Relaxed structures from a DFT study of N(CH3)2 adsorbed on Mo(110)

They can include metastable forms and reference structures, such as a clean host or a free molecule. Learned potentials proposed many of the starting structures, and made any amorphous part.

A slab (C2H6Mo64N), relaxed in rev-vdW-DF2 with the first 32 atoms held:
73
Lattice="10.9074 0 0 -3.6358 10.2836 0 0 0 22.5" pbc="T T F"
Mo 0 0 6
Mo 2.727 0 6
Mo 5.454 0 6
Mo 8.181 0 6
Mo -0.909 2.571 6
Mo 1.818 2.571 6
Mo 4.545 2.571 6
Mo 7.272 2.571 6
Mo -1.818 5.142 6
Mo 0.909 5.142 6
Mo 3.636 5.142 6
Mo 6.363 5.142 6
Mo -2.727 7.713 6
Mo 0 7.713 6
Mo 2.727 7.713 6
Mo 5.454 7.713 6
Mo 0.909 1.285 8.226
Mo 3.636 1.285 8.226
Mo 6.363 1.285 8.226
Mo 9.089 1.285 8.226
Mo 0 3.856 8.226
Mo 2.727 3.856 8.226
Mo 5.454 3.856 8.226
Mo 8.181 3.856 8.226
Mo -0.909 6.427 8.226
Mo 1.818 6.427 8.226
Mo 4.545 6.427 8.226
Mo 7.272 6.427 8.226
Mo -1.818 8.998 8.226
Mo 0.909 8.998 8.226
Mo 3.636 8.998 8.226
Mo 6.363 8.998 8.226
Mo 0 7.715 10.448
Mo -0.908 10.281 10.448
Mo 5.452 0.005 10.459
Mo 1.808 2.582 10.478
Mo 4.537 2.581 10.465
Mo 7.271 2.573 10.463
Mo 9.986 2.571 10.456
Mo -1.81 5.132 10.465
Mo 0.919 5.13 10.479
Mo 3.648 5.142 10.456
Mo 6.363 5.139 10.463
Mo -2.726 7.708 10.459
Mo 2.727 7.715 10.465
Mo 5.457 7.715 10.467
Mo 4.541 10.281 10.467
Mo 7.271 10.281 10.465
Mo 0.902 1.248 12.562
Mo 3.65 1.269 12.59
Mo 6.369 1.288 12.6
Mo 9.064 1.297 12.603
Mo 8.222 3.846 12.604
Mo 5.412 3.866 12.604
Mo -0.923 6.443 12.59
Mo 4.57 6.415 12.603
Mo 7.266 6.425 12.6
Mo 1.825 6.465 12.562
Mo -1.804 8.977 12.595
Mo 0.896 9.019 12.595
Mo 3.646 9.004 12.601
Mo 6.352 8.992 12.601
Mo 2.724 3.803 12.695
Mo 0.003 3.91 12.695
N 1.363 3.854 14.426
H 1.288 1.717 14.754
H 1.445 5.988 14.76
C 1.322 2.677 15.315
C 1.404 5.027 15.319
H 2.229 2.619 15.945
H 0.495 5.086 15.945
H 0.43 2.71 15.965
H 2.294 4.989 15.973

A slab (C2H6Mo64N), relaxed in rev-vdW-DF2 with the first 32 atoms held:
73
Lattice="10.9074 0 0 -3.6358 10.2836 0 0 0 22.5" pbc="T T F"
Mo 0 0 6
Mo 2.727 0 6
Mo 5.454 0 6
Mo 8.181 0 6
Mo -0.909 2.571 6
Mo 1.818 2.571 6
Mo 4.545 2.571 6
Mo 7.272 2.571 6
Mo -1.818 5.142 6
Mo 0.909 5.142 6
Mo 3.636 5.142 6
Mo 6.363 5.142 6
Mo -2.727 7.713 6
Mo 0 7.713 6
Mo 2.727 7.713 6
Mo 5.454 7.713 6
Mo 0.909 1.285 8.226
Mo 3.636 1.285 8.226
Mo 6.363 1.285 8.226
Mo 9.089 1.285 8.226
Mo 0 3.856 8.226
Mo 2.727 3.856 8.226
Mo 5.454 3.856 8.226
Mo 8.181 3.856 8.226
Mo -0.909 6.427 8.226
Mo 1.818 6.427 8.226
Mo 4.545 6.427 8.226
Mo 7.272 6.427 8.226
Mo -1.818 8.998 8.226
Mo 0.909 8.998 8.226
Mo 3.636 8.998 8.226
Mo 6.363 8.998 8.226
Mo 5.453 0.003 10.448
Mo 4.545 2.568 10.448
Mo 0.004 0.002 10.467
Mo 8.181 0.003 10.465
Mo 1.817 2.568 10.465
Mo 7.27 2.576 10.459
Mo 9.995 2.569 10.467
Mo -1.819 5.144 10.463
Mo 0.897 5.142 10.456
Mo 3.626 5.154 10.479
Mo 6.355 5.152 10.465
Mo -2.726 7.71 10.463
Mo 0.008 7.703 10.465
Mo 2.737 7.701 10.479
Mo 5.466 7.713 10.456
Mo -0.908 10.279 10.459
Mo 0.899 1.28 12.601
Mo 3.649 1.264 12.595
Mo 6.349 1.307 12.595
Mo 9.1 1.291 12.601
Mo 2.72 3.819 12.562
Mo 5.468 3.841 12.59
Mo -0.026 3.869 12.603
Mo 8.187 3.859 12.6
Mo -0.867 6.418 12.604
Mo 7.23 6.437 12.604
Mo -1.824 8.996 12.6
Mo 0.895 9.014 12.59
Mo 3.643 9.036 12.562
Mo 6.389 8.986 12.603
Mo 4.542 6.373 12.695
Mo 1.821 6.481 12.696
N 3.183 6.432 14.426
H 3.084 4.298 14.762
H 3.277 8.568 14.754
C 3.141 5.259 15.32
C 3.231 7.608 15.315
H 4.057 5.192 15.936
H 2.321 7.674 15.94
H 2.259 5.306 15.984
H 4.119 7.567 15.971

A slab (C2H6Mo64N), relaxed in rev-vdW-DF2 with the first 32 atoms held:
73
Lattice="10.9074 0 0 -3.6358 10.2836 0 0 0 22.5" pbc="T T F"
Mo 0 0 6
Mo 2.727 0 6
Mo 5.454 0 6
Mo 8.181 0 6
Mo -0.909 2.571 6
Mo 1.818 2.571 6
Mo 4.545 2.571 6
Mo 7.272 2.571 6
Mo -1.818 5.142 6
Mo 0.909 5.142 6
Mo 3.636 5.142 6
Mo 6.363 5.142 6
Mo -2.727 7.713 6
Mo 0 7.713 6
Mo 2.727 7.713 6
Mo 5.454 7.713 6
Mo 0.909 1.285 8.226
Mo 3.636 1.285 8.226
Mo 6.363 1.285 8.226
Mo 9.089 1.285 8.226
Mo 0 3.856 8.226
Mo 2.727 3.856 8.226
Mo 5.454 3.856 8.226
Mo 8.181 3.856 8.226
Mo -0.909 6.427 8.226
Mo 1.818 6.427 8.226
Mo 4.545 6.427 8.226
Mo 7.272 6.427 8.226
Mo -1.818 8.998 8.226
Mo 0.909 8.998 8.226
Mo 3.636 8.998 8.226
Mo 6.363 8.998 8.226
Mo 6.378 5.164 10.422
Mo -0.924 10.262 10.422
Mo 5.436 0.007 10.476
Mo 8.18 0.001 10.453
Mo -0.909 2.571 10.462
Mo 1.83 2.557 10.476
Mo 4.545 2.571 10.49
Mo 7.259 2.585 10.476
Mo 0.91 5.141 10.453
Mo 3.653 5.135 10.476
Mo 9.087 5.144 10.461
Mo -2.727 7.713 10.464
Mo -0.002 7.714 10.461
Mo 2.727 7.713 10.462
Mo 5.456 7.711 10.461
Mo -3.634 10.282 10.461
Mo 6.47 1.21 12.603
Mo 0.948 1.279 12.598
Mo 9.114 1.285 12.603
Mo -0.024 3.857 12.602
Mo 2.62 3.933 12.603
Mo 8.141 3.863 12.598
Mo -0.905 6.425 12.597
Mo 1.81 6.45 12.603
Mo 4.565 6.393 12.598
Mo 7.256 6.406 12.6
Mo -1.802 9.02 12.6
Mo 0.889 9.033 12.598
Mo 3.644 8.976 12.603
Mo 6.359 9.001 12.597
Mo 3.662 1.323 12.697
Mo 5.427 3.819 12.697
N 4.543 2.572 14.334
H 6.315 1.32 14.717
H 2.769 3.821 14.717
C 5.502 1.893 15.234
C 3.585 3.252 15.233
H 4.984 1.151 15.868
H 3.062 2.517 15.873
H 6.027 2.627 15.871
H 4.102 3.996 15.865
